Relaxed surfaces of NbZn5 (P4/mmm)

Miller indices refer to the conventional cell with roughly a = 3.9 Å, c = 11.4 Å. A slab's termination, or an adsorbate's site, needn't be the most stable one. Unless it was free, the lattice is the bulk crystal's, which may come from another functional.

A (001) slab (2 Nb and 10 Zn atoms), relaxed in r2SCAN with the first 4 atoms held:
12
Lattice="3.9465 0 0 0 3.9465 0 0 0 24.2685" pbc="T T F"
Nb 0 0 11.117
Zn 1.973 1.973 11.079
Zn 1.973 0 13.031
Zn 0 1.973 13.031
Zn 1.973 1.973 7.395
Zn 0 0 7.529
Zn 1.973 0 9.214
Zn 0 1.973 9.214
Zn 1.973 1.973 14.906
Nb 0 0 14.981
Zn 1.973 0 16.734
Zn 0 1.973 16.734

A (001) slab (4 Nb and 20 Zn atoms), relaxed in r2SCAN:
24
Lattice="5.5811 0 0 0 5.5811 0 0 0 26.0613" pbc="T T F"
Zn 2.791 0 7.484
Zn 0 0 7.668
Zn 1.381 1.478 9.17
Zn 4.2 1.478 9.17
Zn 1.381 4.103 9.17
Zn 4.2 4.103 9.17
Nb 0 0 11.137
Zn 2.791 0 11.057
Zn 0 2.791 11.124
Nb 2.791 2.791 11.112
Zn 1.395 1.395 13.031
Zn 4.186 1.395 13.031
Zn 1.395 4.186 13.031
Zn 4.186 4.186 13.031
Nb 0 0 14.949
Zn 2.791 0 14.937
Nb 2.791 2.791 14.925
Zn 0 2.791 15.004
Zn 1.41 1.312 16.892
Zn 4.171 1.312 16.892
Zn 1.41 4.269 16.892
Zn 4.171 4.269 16.892
Zn 2.791 2.791 18.393
Zn 0 2.791 18.577
